Relaxed surfaces of SrCO3 (Pnma)

Miller indices refer to the conventional cell with roughly a = 6.0 Å, b = 5.1 Å, c = 8.4 Å. A slab's termination, or an adsorbate's site, needn't be the most stable one. Unless it was free, the lattice is the bulk crystal's, which may come from another functional.

A (101) slab (12 C, 36 O and 12 Sr atoms), relaxed in r2SCAN:
60
Lattice="5.1142 0 0 0 10.3433 0 0 0 29.1279" pbc="T T F"
O 2.709 5.331 7.794
O 4.962 5.331 7.794
C 3.836 4.817 8.117
Sr 1.279 3.187 8.252
O 0.168 0.895 8.571
O 2.389 0.895 8.571
C 1.279 0.315 8.832
O 3.836 3.694 8.788
Sr 1.279 7.065 8.927
O 1.279 9.499 9.432
O 3.836 7.632 9.637
Sr 3.836 10.112 10.349
C 3.836 6.64 10.451
O 1.279 3.221 10.702
O 2.722 6.118 10.837
O 4.949 6.118 10.837
C 1.279 2.086 11.321
Sr 3.836 3.75 11.39
O 0.163 1.544 11.657
O 2.394 1.544 11.657
O 2.72 8.806 12.515
O 4.951 8.806 12.515
Sr 1.279 6.614 12.94
C 3.836 8.296 12.902
O 0.164 4.248 13.475
O 2.393 4.248 13.475
O 3.836 7.233 13.635
Sr 1.279 0.26 13.689
C 1.279 3.709 13.835
O 3.836 0.791 14.532
O 1.279 2.675 14.596
C 3.836 10.1 15.293
Sr 3.836 3.206 15.439
O 1.279 6.576 15.493
O 2.721 9.561 15.653
O 4.95 9.561 15.653
C 1.279 5.513 16.225
Sr 3.836 7.195 16.188
O 0.163 5.003 16.613
O 2.394 5.003 16.613
O 2.721 1.922 17.471
O 4.951 1.922 17.471
Sr 1.279 10.059 17.738
C 3.836 1.38 17.807
O 0.165 7.691 18.291
O 2.392 7.691 18.291
O 3.836 0.245 18.426
C 1.279 7.169 18.677
Sr 1.279 3.697 18.779
O 1.279 6.177 19.491
O 3.836 4.31 19.696
Sr 3.836 6.744 20.201
C 3.836 3.151 20.296
O 1.279 10.116 20.34
O 2.725 2.571 20.557
O 4.946 2.571 20.557
Sr 3.836 0.279 20.876
C 1.279 8.992 21.011
O 0.152 8.478 21.334
O 2.405 8.478 21.334

A (210) slab (16 C, 48 O and 16 Sr atoms), relaxed in r2SCAN:
80
Lattice="8.4342 0 0 0 11.8518 0 0 0 24.6633" pbc="T T F"
O 5.699 4.32 7.769
O 6.953 10.246 7.769
O 1.432 1.264 8.103
Sr 7.707 2.711 8.1
O 2.785 7.19 8.103
Sr 4.945 8.637 8.1
C 6.383 5.302 8.243
C 6.268 11.228 8.243
O 7.646 5.21 8.406
O 5.005 11.136 8.406
O 6.889 0.452 8.639
C 2.127 2.214 8.619
O 5.762 6.378 8.639
C 2.09 8.14 8.619
O 3.395 2.237 8.661
O 0.822 8.163 8.661
O 1.477 3.251 9.109
Sr 3.503 4.92 9.086
O 2.74 9.177 9.109
Sr 0.715 10.846 9.086
Sr 4.86 1.095 10.348
Sr 7.791 7.021 10.348
O 6.872 2.835 10.393
O 5.779 8.761 10.393
O 1.565 5.616 10.728
O 2.652 11.542 10.728
O 4.955 3.859 10.888
C 6.236 3.852 10.878
C 6.415 9.778 10.878
O 7.696 9.785 10.888
O 0.736 0.737 11.168
C 2.022 0.686 11.249
C 2.195 6.612 11.249
O 3.481 6.663 11.168
O 6.901 4.82 11.401
O 5.75 10.746 11.401
Sr 0.724 3.386 11.667
Sr 3.494 9.312 11.667
O 2.678 1.648 11.791
O 1.539 7.574 11.791
O 5.756 1.376 12.872
O 6.895 7.302 12.872
Sr 4.941 5.565 12.996
Sr 7.711 11.491 12.996
O 2.684 4.131 13.262
O 1.533 10.057 13.262
C 6.412 2.339 13.414
C 6.239 8.265 13.414
O 7.698 2.288 13.495
O 4.953 8.214 13.495
O 0.738 5.091 13.775
C 2.019 5.098 13.785
C 2.198 11.024 13.785
O 3.479 11.017 13.775
O 5.782 3.335 13.936
O 6.869 9.261 13.936
O 1.562 0.189 14.271
Sr 3.574 1.929 14.316
O 2.655 6.115 14.271
Sr 0.643 7.855 14.316
Sr 7.72 4.031 15.577
O 5.694 5.699 15.554
Sr 4.932 9.957 15.577
O 6.958 11.625 15.554
O 5.039 0.788 16.002
C 6.307 0.81 16.045
O 1.545 2.572 16.024
C 6.344 6.736 16.045
O 7.612 6.714 16.002
O 2.672 8.498 16.024
O 3.429 3.741 16.257
O 0.788 9.667 16.257
C 2.166 3.648 16.42
C 2.051 9.574 16.42
Sr 0.728 0.314 16.563
O 7.002 1.761 16.56
Sr 3.49 6.24 16.563
O 5.649 7.687 16.56
O 1.481 4.63 16.894
O 2.736 10.556 16.894

A (100) slab (8 C, 24 O and 8 Sr atoms), relaxed in r2SCAN:
40
Lattice="5.1142 0 0 0 8.4342 0 0 0 26.3329" pbc="T T F"
O 1.279 0.84 7.828
C 1.279 2.123 7.832
O 0.167 2.783 7.879
O 2.39 2.783 7.879
Sr 3.836 0.883 8.674
Sr 1.279 4.823 8.834
O 2.72 6.936 9.546
O 4.952 6.936 9.546
O 3.836 5.007 9.63
C 3.836 6.297 9.594
O 0.163 1.545 10.763
O 2.394 1.545 10.763
C 1.279 2.183 10.779
O 1.279 3.47 10.887
Sr 1.279 7.751 11.587
Sr 3.836 3.509 11.764
O 2.721 5.766 12.591
O 4.95 5.766 12.591
C 3.836 6.415 12.6
O 3.836 7.698 12.559
C 1.279 2.019 13.733
O 0.164 2.668 13.742
O 2.393 2.668 13.742
O 1.279 0.736 13.774
Sr 1.279 4.925 14.569
Sr 3.836 0.683 14.746
O 3.836 4.964 15.445
C 3.836 6.251 15.554
O 2.72 6.889 15.57
O 4.951 6.889 15.57
C 1.279 2.137 16.739
O 1.279 3.428 16.703
O 0.163 1.498 16.787
O 2.394 1.498 16.787
Sr 3.836 3.611 17.499
Sr 1.279 7.552 17.659
O 2.725 5.652 18.454
O 4.947 5.652 18.454
C 3.836 6.311 18.501
O 3.836 7.595 18.505

A (201) slab (16 C, 48 O and 16 Sr atoms), relaxed in r2SCAN:
80
Lattice="5.1142 0 0 0 17.8994 0 0 0 27.4929" pbc="T T F"
O 0.168 1.842 7.841
O 2.389 1.842 7.841
C 1.279 1.207 8.021
Sr 1.279 4.105 8.072
O 2.709 6.317 8.208
O 4.962 6.317 8.208
C 3.836 5.736 8.389
O 1.279 17.896 8.455
O 3.836 4.48 8.751
Sr 3.836 0.345 9.227
Sr 1.279 7.685 9.741
O 1.279 3.521 10.475
O 3.836 8.053 10.597
O 0.167 11.787 10.604
O 2.39 11.787 10.604
C 1.279 11.153 10.693
C 1.279 2.27 10.791
O 2.719 16.268 10.843
O 4.952 16.268 10.843
O 1.279 9.876 10.943
Sr 1.279 14.058 10.886
O 0.163 1.66 10.984
O 2.394 1.66 10.984
C 3.836 6.877 11.11
C 3.836 15.68 11.087
Sr 3.836 3.847 11.261
O 2.722 6.27 11.341
O 4.949 6.27 11.341
O 3.836 14.461 11.524
Sr 3.836 10.207 12.012
Sr 1.279 17.734 12.494
O 1.279 13.378 13.228
O 3.836 0.084 13.432
O 0.163 3.744 13.426
O 2.394 3.744 13.426
Sr 1.279 6.163 13.475
C 1.279 3.126 13.62
C 1.279 12.127 13.572
O 2.72 8.376 13.722
O 4.951 8.376 13.722
O 0.163 11.527 13.771
O 2.394 11.527 13.771
C 3.836 7.775 13.921
C 3.836 16.776 13.873
Sr 3.836 13.739 14.018
O 1.279 1.919 14.061
O 2.721 16.158 14.067
O 4.951 16.158 14.067
O 3.836 6.524 14.265
Sr 3.836 2.168 14.999
Sr 1.279 9.695 15.481
O 1.279 5.441 15.969
O 0.165 13.632 16.152
O 2.392 13.632 16.152
Sr 1.279 16.055 16.232
C 1.279 4.222 16.406
C 1.279 13.025 16.383
O 2.72 0.342 16.508
O 4.951 0.342 16.508
O 3.836 10.026 16.549
O 0.162 3.634 16.649
O 2.395 3.634 16.649
Sr 3.836 5.845 16.607
C 3.836 17.632 16.701
C 3.836 8.749 16.8
O 2.724 8.115 16.889
O 4.947 8.115 16.889
O 1.279 11.849 16.896
O 3.836 16.381 17.018
Sr 3.836 12.217 17.752
Sr 1.279 1.658 18.266
O 1.279 15.422 18.742
O 3.836 2.006 19.038
C 1.279 14.166 19.104
O 0.152 13.585 19.284
O 2.405 13.585 19.284
Sr 3.836 15.797 19.421
C 3.836 0.796 19.472
O 2.725 0.161 19.652
O 4.946 0.161 19.652
